Relaxed structures: Im-3m Ta(110) on Cmcm NaAlF4(010)

10 cells of Ta(110) on 4 of NaAlF4(010), with [001] along [10-1]; the film is strained by +2.1% and −4.0% in the plane and +1.6% along its normal. The learned potential PET-MAD placed the film on the substrate, for up to three pairs of terminations. DFT then relaxed up to 6 Å on each side of the interface, with the rest of the substrate held and the rest of the film rigid, and the same atoms of each slab alone.

The interface (Al24F96Na24Ta50), relaxed in r2SCAN+rVV10:
194
Lattice="3.6063 5.2148 0 -10.819 5.2148 0 0 0 44.8" pbc="T T F"
Na -5.412 3.917 6.546
Na -1.806 3.917 6.546
Na 1.801 3.917 6.546
Na -5.412 9.132 6.546
F -0.002 0.036 6.554
F -3.607 2.583 6.564
F -0.001 2.583 6.564
F -7.214 5.251 6.554
F -3.608 5.251 6.554
F -0.002 5.251 6.554
F -7.213 7.798 6.564
F -3.607 7.798 6.564
Al 0 1.304 7.769
Al -7.213 6.519 7.769
Al -3.607 6.519 7.769
Al 0 6.519 7.769
F -1.804 1.302 7.864
F -9.017 6.516 7.864
F -5.41 6.516 7.864
F -1.804 6.516 7.864
F -3.609 2.602 9.075
F -0.002 2.602 9.075
F -7.213 5.211 9.068
F -3.607 5.211 9.068
F 0 5.211 9.068
F -7.215 7.816 9.075
F -3.609 7.816 9.075
F -7.213 10.426 9.068
Al -7.212 3.911 10.343
F -5.409 3.912 10.278
Al -3.606 3.911 10.343
F -1.803 3.912 10.278
Al 0.001 3.911 10.343
F 1.803 3.912 10.278
Al -7.212 9.126 10.343
F -5.409 9.127 10.278
F -3.606 2.666 11.606
F 0 2.666 11.606
F -7.213 5.156 11.606
F -3.606 5.156 11.606
F 0 5.156 11.606
F -7.213 7.881 11.606
F -3.606 7.881 11.606
F -7.213 10.371 11.606
Na -1.803 1.304 11.959
Na -9.016 6.519 11.959
Na -5.409 6.519 11.959
Na -1.803 6.519 11.959
Na -7.213 3.911 13.574
Na -3.606 3.911 13.574
Na 0 3.911 13.574
Na -7.213 9.126 13.574
F -1.803 2.549 13.928
F -9.016 5.274 13.928
F -5.41 5.274 13.928
F -1.803 5.274 13.928
F 1.803 5.274 13.928
F -9.016 7.764 13.928
F -5.41 7.764 13.928
F -1.803 7.764 13.928
Al -1.803 1.304 15.191
Al -9.016 6.519 15.191
Al -5.409 6.519 15.191
Al -1.803 6.519 15.191
F 0 1.304 15.255
F -7.213 6.519 15.255
F -3.606 6.519 15.255
F 0 6.519 15.255
F -5.41 2.607 16.458
F -1.803 2.607 16.458
F 1.803 2.607 16.458
F -9.016 5.215 16.458
F -5.409 5.215 16.458
F -1.803 5.215 16.458
F 1.803 5.215 16.458
F -5.41 7.822 16.458
F -7.213 3.911 17.661
Al -5.41 3.911 17.725
F -3.606 3.911 17.661
Al -1.803 3.911 17.725
F 0 3.911 17.661
Al 1.803 3.911 17.725
F -7.213 9.126 17.661
Al -5.41 9.126 17.725
F -5.41 2.666 18.988
F -1.803 2.666 18.988
F 1.803 2.666 18.988
F -9.016 5.156 18.988
F -5.41 5.156 18.988
F -1.803 5.156 18.988
F 1.803 5.156 18.988
F -5.41 7.881 18.988
Na 0 1.304 19.342
Na -7.213 6.519 19.342
Na -3.606 6.519 19.342
Na 0 6.519 19.342
Na -5.41 3.911 20.957
Na -1.803 3.911 20.957
Na 1.803 3.911 20.957
Na -5.41 9.126 20.957
F 0 0.059 21.31
F -3.606 2.549 21.31
F 0 2.549 21.31
F -7.213 5.274 21.31
F -3.606 5.274 21.31
F 0 5.274 21.31
F -7.213 7.764 21.31
F -3.606 7.764 21.31
Al 0 1.303 22.575
F -1.805 1.449 22.645
F -9.015 6.372 22.643
Al -7.212 6.512 22.575
Al -3.608 6.518 22.574
Al -0.001 6.524 22.574
F -1.804 6.362 22.651
F -5.412 6.677 22.652
F -3.778 2.642 23.801
F 0.166 2.63 23.822
F -7.032 5.168 23.793
F 3.443 5.187 23.822
F -3.786 5.231 23.851
F 0.174 5.253 23.89
F -7.37 7.78 23.898
F -3.44 7.788 23.875
F -1.798 3.942 24.707
F -5.418 9.094 24.719
Al -7.255 3.914 25.115
Al -3.565 3.913 25.108
Al -0.044 3.913 25.13
Al -7.172 9.125 25.139
F -5.412 3.912 25.327
F 1.803 3.903 25.303
F -7.402 5.232 26.243
Na -1.808 1.096 26.312
F -3.416 2.611 26.254
F -0.186 2.621 26.281
F -10.648 5.202 26.294
F -3.396 5.176 26.317
Na -5.393 6.304 26.316
Na -9.021 6.733 26.335
Na -1.81 6.741 26.323
F -0.183 5.145 26.404
F -7.017 7.899 26.423
F -3.813 7.889 26.358
Ta -6.974 7.821 29.245
Ta -3.033 5.225 29.338
Ta -0.117 5.231 29.257
Ta -4.053 7.833 29.303
Ta -1.914 2.609 29.441
Ta 0.953 2.632 29.429
Ta -8.771 5.228 29.446
Ta 2.781 5.215 29.407
Ta -4.79 2.607 29.463
Ta -5.9 5.232 29.472
Ta -1.009 3.93 31.648
Ta -6.074 9.123 31.646
Ta 0.064 1.309 31.68
Ta -6.793 3.905 31.666
Ta -3.9 3.932 31.671
Ta 1.87 3.921 31.669
Ta -7.866 6.54 31.654
Ta -4.975 6.541 31.657
Ta -2.108 6.516 31.66
Ta 0.783 6.514 31.653
Ta -4.804 2.615 34.023
Ta -1.919 2.615 34.023
Ta 0.967 2.615 34.023
Ta -8.771 5.222 34.023
Ta -5.886 5.222 34.023
Ta -3.001 5.222 34.023
Ta -0.115 5.222 34.023
Ta 2.77 5.222 34.023
Ta -6.968 7.83 34.023
Ta -4.082 7.83 34.023
Ta 0.065 1.309 36.41
Ta -6.787 3.917 36.41
Ta -3.901 3.917 36.41
Ta -1.016 3.917 36.41
Ta 1.869 3.917 36.41
Ta -7.868 6.524 36.41
Ta -4.983 6.524 36.41
Ta -2.098 6.524 36.41
Ta 0.787 6.524 36.41
Ta -6.065 9.132 36.41
Ta -4.803 2.61 38.658
Ta -1.918 2.61 38.658
Ta 0.968 2.61 38.658
Ta -8.77 5.217 38.658
Ta -5.885 5.217 38.658
Ta -2.999 5.217 38.658
Ta -0.114 5.217 38.658
Ta 2.771 5.217 38.658
Ta -6.966 7.825 38.658
Ta -4.081 7.825 38.658

The strained slab of Im-3m Ta(110) alone (Ta50), relaxed in r2SCAN+rVV10:
50
Lattice="3.6063 5.2148 0 -10.819 5.2148 0 0 0 22.4" pbc="T T F"
Ta -4.794 2.604 6.571
Ta -1.909 2.604 6.571
Ta 0.976 2.604 6.571
Ta -8.761 5.212 6.571
Ta -5.875 5.212 6.571
Ta -2.99 5.212 6.571
Ta -0.105 5.212 6.572
Ta 2.78 5.212 6.571
Ta -6.958 7.819 6.572
Ta -4.072 7.819 6.572
Ta 0.075 1.3 8.847
Ta -6.777 3.908 8.847
Ta -3.892 3.908 8.847
Ta -1.007 3.908 8.847
Ta 1.878 3.908 8.846
Ta -7.859 6.515 8.847
Ta -4.973 6.515 8.847
Ta -2.088 6.515 8.847
Ta 0.797 6.515 8.847
Ta -6.055 9.123 8.846
Ta -4.793 2.604 11.202
Ta -1.908 2.604 11.202
Ta 0.977 2.604 11.202
Ta -8.76 5.211 11.202
Ta -5.875 5.211 11.202
Ta -2.99 5.211 11.202
Ta -0.105 5.211 11.202
Ta 2.78 5.211 11.202
Ta -6.957 7.819 11.202
Ta -4.072 7.819 11.202
Ta 0.076 1.298 13.589
Ta -6.776 3.906 13.589
Ta -3.891 3.906 13.589
Ta -1.006 3.906 13.589
Ta 1.879 3.906 13.589
Ta -7.858 6.513 13.589
Ta -4.973 6.513 13.589
Ta -2.088 6.513 13.589
Ta 0.797 6.513 13.589
Ta -6.055 9.12 13.589
Ta -4.792 2.599 15.836
Ta -1.907 2.599 15.836
Ta 0.978 2.599 15.836
Ta -8.759 5.206 15.836
Ta -5.874 5.206 15.836
Ta -2.989 5.206 15.836
Ta -0.104 5.206 15.836
Ta 2.781 5.206 15.836
Ta -6.956 7.814 15.836
Ta -4.071 7.814 15.836
